Relaxed structures: R-3m PdCoO2(0001) on Pm-3m TbHg(110)

11 cells of PdCoO2(0001) on 4 of TbHg(110), with [41-50] along [001]; the film is strained by +4.4% and −2.1% in the plane and −0.2% along its normal. The learned potential PET-MAD placed the film on the substrate, for up to three pairs of terminations. DFT then relaxed up to 6 Å on each side of the interface, with the rest of the substrate held and the rest of the film rigid, and the same atoms of each slab alone.

The interface (22 Co, 20 Hg, 44 O, 22 Pd and 20 Tb atoms), relaxed in r2SCAN+rVV10:
128
Lattice="7.3893 0 0 0 10.45 0 0 0 35.84" pbc="T T F"
Hg 1.842 2.604 6.731
Hg 5.536 2.604 6.731
Hg 1.842 7.829 6.731
Hg 5.536 7.829 6.731
Tb 3.691 5.214 6.757
Tb 7.386 5.214 6.757
Tb 3.691 10.439 6.757
Tb 7.386 10.439 6.757
Hg 1.845 5.221 9.335
Hg 5.54 5.221 9.335
Hg 1.845 10.446 9.335
Hg 5.54 10.446 9.335
Tb 0.003 2.602 9.361
Tb 3.697 2.602 9.361
Tb 0.003 7.827 9.361
Tb 3.697 7.827 9.361
Tb 0 0 11.97
Tb 3.695 0 11.97
Hg 1.847 2.612 11.97
Hg 5.542 2.612 11.97
Tb 0 5.225 11.97
Tb 3.695 5.225 11.97
Hg 1.847 7.838 11.97
Hg 5.542 7.838 11.97
Tb 3.688 7.842 14.393
Tb 0.026 7.881 14.531
Tb 3.744 2.597 14.602
Tb 7.377 2.629 14.569
Hg 1.899 0.052 14.669
Hg 5.561 5.2 14.71
Hg 1.817 5.232 14.787
Hg 5.601 10.443 14.8
Hg 5.359 7.611 16.687
Hg 2.078 7.96 16.747
Hg 1.775 2.617 16.851
Hg 5.651 2.679 16.958
Tb 0.294 0.021 17.624
Tb 3.458 5.082 17.646
Tb 0.027 5.753 17.684
Tb 4.147 10.123 17.689
O 1.992 6.269 19.102
O 5.993 10.2 19.138
O 6.72 7.256 19.246
O 4.006 8.369 19.237
O 3.292 0.719 19.323
O 0.645 1.572 19.295
O 5.371 2.575 19.34
O 2.701 3.564 19.26
O 4.784 5.416 19.277
O 1.313 9.28 19.255
O 7.377 4.426 19.351
Co 3.606 6.708 20.226
Co 0.916 7.63 20.23
Co 5.612 8.576 20.24
Co 0.224 0.03 20.34
Co 4.929 1.011 20.288
Co 2.238 1.95 20.285
Co 6.952 2.86 20.301
Co 4.297 3.822 20.293
Co 1.605 4.765 20.29
Co 6.304 5.726 20.332
Co 2.91 9.546 20.297
O 1.804 0.36 21.244
O 6.51 1.285 21.239
O 3.835 2.252 21.231
O 1.172 3.19 21.234
O 3.198 5.129 21.196
O 0.519 6.057 21.215
O 5.168 7.024 21.201
O 2.498 7.932 21.18
O 7.206 8.846 21.204
O 4.528 9.834 21.205
O 5.874 4.125 21.255
Pd 1.802 0.357 23.233
Pd 6.506 1.298 23.233
Pd 3.83 2.251 23.229
Pd 1.156 3.198 23.23
Pd 5.855 4.14 23.237
Pd 3.168 5.115 23.214
Pd 0.484 6.054 23.221
Pd 5.163 7.013 23.216
Pd 2.491 7.945 23.208
Pd 7.198 8.871 23.217
Pd 4.509 9.84 23.217
O 1.804 0.353 25.211
O 6.506 1.304 25.211
O 3.819 2.253 25.211
O 1.132 3.204 25.211
O 5.834 4.154 25.211
O 3.147 5.103 25.211
O 0.46 6.053 25.211
O 5.162 7.003 25.211
O 2.475 7.953 25.211
O 7.178 8.903 25.211
O 4.491 9.854 25.211
Co 3.397 0.662 26.156
Co 0.71 1.612 26.156
Co 5.413 2.562 26.156
Co 2.726 3.512 26.156
Co 0.039 4.462 26.156
Co 4.741 5.412 26.156
Co 2.054 6.362 26.156
Co 6.756 7.312 26.156
Co 4.069 8.262 26.156
Co 1.382 9.212 26.156
Co 6.084 10.162 26.156
O 0.287 0.022 27.084
O 4.99 0.972 27.084
O 2.303 1.922 27.084
O 7.005 2.872 27.084
O 4.318 3.822 27.084
O 1.631 4.772 27.084
O 6.333 5.722 27.084
O 3.646 6.672 27.084
O 0.959 7.622 27.084
O 5.662 8.572 27.084
O 2.974 9.522 27.084
Pd 0.282 0.04 29.139
Pd 4.984 0.989 29.139
Pd 2.297 1.94 29.139
Pd 7 2.889 29.139
Pd 4.313 3.84 29.139
Pd 1.626 4.79 29.139
Pd 6.328 5.74 29.139
Pd 3.641 6.69 29.139
Pd 0.954 7.64 29.139
Pd 5.656 8.59 29.139
Pd 2.969 9.54 29.139

The strained slab of R-3m PdCoO2(0001) alone (22 Co, 44 O and 22 Pd atoms), relaxed in r2SCAN+rVV10:
88
Lattice="7.3893 0 0 0 10.45 0 0 0 23.04" pbc="T T F"
O 3.388 0.67 6.644
O 0.701 1.62 6.644
O 5.403 2.57 6.645
O 2.716 3.52 6.644
O 0.029 4.47 6.645
O 4.731 5.42 6.644
O 2.044 6.37 6.645
O 6.746 7.32 6.644
O 4.059 8.271 6.645
O 1.373 9.22 6.644
O 6.075 10.17 6.644
Co 0.268 0.033 7.515
Co 4.97 0.983 7.515
Co 2.284 1.933 7.515
Co 6.986 2.883 7.515
Co 4.299 3.833 7.515
Co 1.612 4.783 7.515
Co 6.314 5.733 7.515
Co 3.627 6.683 7.515
Co 0.94 7.634 7.515
Co 5.642 8.583 7.515
Co 2.955 9.534 7.515
O 1.862 0.342 8.488
O 6.565 1.291 8.487
O 3.878 2.241 8.487
O 1.191 3.191 8.488
O 5.894 4.141 8.487
O 3.206 5.092 8.487
O 0.519 6.042 8.487
O 5.221 6.992 8.488
O 2.534 7.942 8.487
O 7.236 8.892 8.488
O 4.55 9.841 8.487
Pd 1.848 0.345 10.46
Pd 6.55 1.295 10.46
Pd 3.863 2.245 10.46
Pd 1.176 3.195 10.46
Pd 5.879 4.145 10.46
Pd 3.192 5.095 10.46
Pd 0.505 6.045 10.46
Pd 5.207 6.995 10.46
Pd 2.52 7.945 10.46
Pd 7.222 8.895 10.46
Pd 4.535 9.845 10.46
O 1.839 0.348 12.457
O 6.541 1.298 12.457
O 3.854 2.248 12.457
O 1.167 3.198 12.457
O 5.869 4.148 12.457
O 3.182 5.098 12.457
O 0.495 6.048 12.457
O 5.198 6.998 12.457
O 2.511 7.948 12.457
O 7.213 8.898 12.457
O 4.526 9.848 12.457
Co 3.433 0.656 13.401
Co 0.745 1.606 13.401
Co 5.448 2.556 13.401
Co 2.761 3.506 13.401
Co 0.074 4.456 13.401
Co 4.776 5.406 13.401
Co 2.089 6.356 13.401
Co 6.791 7.306 13.401
Co 4.104 8.256 13.401
Co 1.417 9.206 13.401
Co 6.12 10.156 13.401
O 0.323 0.016 14.329
O 5.025 0.966 14.329
O 2.338 1.916 14.329
O 7.04 2.866 14.329
O 4.353 3.816 14.329
O 1.666 4.766 14.329
O 6.368 5.716 14.329
O 3.681 6.666 14.329
O 0.994 7.616 14.329
O 5.697 8.566 14.329
O 3.01 9.516 14.329
Pd 0.317 0.034 16.384
Pd 5.019 0.984 16.384
Pd 2.333 1.934 16.384
Pd 7.035 2.884 16.384
Pd 4.348 3.834 16.384
Pd 1.661 4.784 16.384
Pd 6.363 5.734 16.384
Pd 3.676 6.684 16.384
Pd 0.989 7.634 16.384
Pd 5.691 8.584 16.384
Pd 3.004 9.534 16.384

The interface (22 Co, 20 Hg, 44 O, 22 Pd and 20 Tb atoms), relaxed in r2SCAN+rVV10:
128
Lattice="7.3893 0 0 0 10.45 0 0 0 35.84" pbc="T T F"
Hg 1.842 2.604 6.66
Hg 5.536 2.604 6.66
Tb 3.691 5.214 6.685
Tb 7.386 5.214 6.685
Hg 1.842 7.829 6.66
Hg 5.536 7.829 6.66
Tb 3.691 10.439 6.685
Tb 7.386 10.439 6.685
Tb 0.003 2.602 9.29
Tb 3.697 2.602 9.29
Hg 1.845 5.221 9.263
Hg 5.54 5.221 9.263
Tb 0.003 7.827 9.29
Tb 3.697 7.827 9.29
Hg 1.845 10.446 9.263
Hg 5.54 10.446 9.263
Tb 0 0 11.898
Tb 3.695 0 11.898
Hg 1.847 2.612 11.898
Hg 5.542 2.612 11.898
Tb 0 5.225 11.898
Tb 3.695 5.225 11.898
Hg 1.847 7.838 11.898
Hg 5.542 7.838 11.898
Hg 5.538 0.01 14.513
Tb 7.306 2.619 14.483
Tb 3.665 7.848 14.465
Tb 7.359 7.844 14.53
Hg 1.828 0.036 14.617
Tb 3.644 2.619 14.572
Hg 1.799 5.203 14.586
Hg 5.49 5.22 14.553
Hg 1.7 2.571 16.903
Hg 1.916 7.844 16.92
Hg 5.391 7.819 17.023
Hg 5.579 2.698 17.081
Tb 3.807 0.046 17.321
Tb 7.309 5.372 17.322
Tb 0.043 10.189 17.337
Tb 3.571 5.293 17.358
Pd 6.915 3.623 19.318
Pd 1.622 5.447 19.336
Pd 3.371 7.551 19.259
Pd 0.632 8.124 19.294
Pd 5.475 9.321 19.328
Pd 7.361 1.04 19.434
Pd 4.707 1.565 19.373
Pd 2.153 2.645 19.434
Pd 5.871 6.459 19.354
Pd 2.368 10.221 19.37
Pd 4.336 4.212 19.462
O 3.351 7.371 21.446
O 7.385 0.703 21.527
O 4.694 1.651 21.513
O 2.02 2.617 21.523
O 6.728 3.576 21.495
O 4.021 4.523 21.526
O 1.344 5.46 21.498
O 6.042 6.402 21.485
O 0.651 8.314 21.464
O 5.37 9.287 21.483
O 2.683 10.223 21.508
Co 2.927 5.784 22.438
Co 0.242 6.724 22.432
Co 4.938 7.676 22.42
Co 2.253 8.624 22.424
Co 6.956 9.568 22.442
Co 4.273 0.073 22.451
Co 1.589 1.018 22.463
Co 6.291 1.974 22.453
Co 3.601 2.925 22.463
Co 0.915 3.883 22.455
Co 5.622 4.831 22.452
O 5.867 0.381 23.398
O 3.181 1.331 23.403
O 0.491 2.287 23.399
O 5.202 3.237 23.398
O 2.51 4.196 23.401
O 7.213 5.143 23.394
O 4.522 6.096 23.388
O 1.833 7.039 23.382
O 6.529 7.979 23.383
O 3.844 8.926 23.384
O 1.163 9.869 23.394
Pd 5.856 0.39 25.379
Pd 3.169 1.34 25.379
Pd 0.482 2.29 25.379
Pd 5.184 3.24 25.379
Pd 2.497 4.19 25.379
Pd 7.199 5.14 25.379
Pd 4.512 6.09 25.379
Pd 1.825 7.04 25.379
Pd 6.527 7.99 25.379
Pd 3.84 8.94 25.379
Pd 1.153 9.89 25.379
O 5.846 0.396 27.345
O 3.159 1.346 27.345
O 0.472 2.296 27.345
O 5.174 3.246 27.345
O 2.487 4.196 27.345
O 7.189 5.146 27.345
O 4.502 6.096 27.345
O 1.815 7.046 27.345
O 6.518 7.996 27.345
O 3.831 8.946 27.345
O 1.144 9.896 27.345
Co 0.048 0.705 28.321
Co 4.75 1.655 28.321
Co 2.063 2.605 28.321
Co 6.766 3.555 28.321
Co 4.079 4.505 28.321
Co 1.392 5.455 28.321
Co 6.094 6.405 28.321
Co 3.407 7.355 28.321
Co 0.72 8.305 28.321
Co 5.422 9.255 28.321
Co 2.735 10.205 28.321
O 4.318 0.069 29.179
O 1.631 1.019 29.179
O 6.333 1.969 29.179
O 3.646 2.919 29.179
O 0.959 3.869 29.179
O 5.661 4.819 29.179
O 2.974 5.769 29.179
O 0.287 6.719 29.179
O 4.99 7.669 29.179
O 2.303 8.619 29.179
O 7.005 9.569 29.179

The strained slab of R-3m PdCoO2(0001) alone (22 Co, 44 O and 22 Pd atoms), relaxed in r2SCAN+rVV10:
88
Lattice="7.3893 0 0 0 10.45 0 0 0 23.04" pbc="T T F"
Pd 0.021 0.709 6.659
Pd 4.724 1.659 6.659
Pd 2.037 2.609 6.659
Pd 6.739 3.559 6.659
Pd 4.052 4.509 6.659
Pd 1.365 5.459 6.659
Pd 6.067 6.409 6.659
Pd 3.38 7.359 6.659
Pd 0.693 8.309 6.659
Pd 5.395 9.259 6.659
Pd 2.708 10.209 6.659
O 7.364 0.719 8.69
O 4.677 1.669 8.69
O 1.99 2.619 8.69
O 6.692 3.569 8.69
O 4.005 4.519 8.69
O 1.318 5.469 8.69
O 6.021 6.419 8.69
O 3.334 7.369 8.69
O 0.647 8.319 8.69
O 5.349 9.269 8.69
O 2.662 10.219 8.69
Co 4.254 0.078 9.638
Co 1.567 1.028 9.638
Co 6.269 1.978 9.638
Co 3.582 2.928 9.638
Co 0.895 3.878 9.638
Co 5.597 4.828 9.638
Co 2.91 5.778 9.638
Co 0.223 6.728 9.638
Co 4.926 7.678 9.638
Co 2.239 8.629 9.638
Co 6.941 9.578 9.638
O 5.847 0.388 10.588
O 3.16 1.338 10.588
O 0.473 2.288 10.588
O 5.175 3.238 10.588
O 2.488 4.187 10.588
O 7.19 5.138 10.588
O 4.504 6.088 10.588
O 1.816 7.038 10.588
O 6.519 7.988 10.588
O 3.832 8.938 10.588
O 1.145 9.888 10.588
Pd 5.84 0.392 12.584
Pd 3.153 1.342 12.584
Pd 0.466 2.292 12.584
Pd 5.168 3.242 12.584
Pd 2.481 4.192 12.584
Pd 7.183 5.142 12.584
Pd 4.496 6.092 12.584
Pd 1.809 7.042 12.584
Pd 6.511 7.992 12.584
Pd 3.824 8.942 12.584
Pd 1.137 9.892 12.584
O 5.83 0.398 14.55
O 3.143 1.348 14.55
O 0.456 2.298 14.55
O 5.158 3.248 14.55
O 2.471 4.198 14.55
O 7.173 5.148 14.55
O 4.487 6.098 14.55
O 1.799 7.048 14.55
O 6.502 7.998 14.55
O 3.815 8.948 14.55
O 1.128 9.898 14.55
Co 0.032 0.706 15.526
Co 4.734 1.656 15.526
Co 2.047 2.606 15.526
Co 6.75 3.556 15.526
Co 4.063 4.506 15.526
Co 1.376 5.456 15.526
Co 6.078 6.406 15.526
Co 3.391 7.356 15.526
Co 0.704 8.306 15.526
Co 5.406 9.256 15.526
Co 2.719 10.206 15.526
O 4.302 0.071 16.384
O 1.615 1.021 16.384
O 6.317 1.971 16.384
O 3.63 2.921 16.384
O 0.943 3.871 16.384
O 5.645 4.821 16.384
O 2.958 5.771 16.384
O 0.271 6.721 16.384
O 4.974 7.671 16.384
O 2.287 8.621 16.384
O 6.989 9.571 16.384
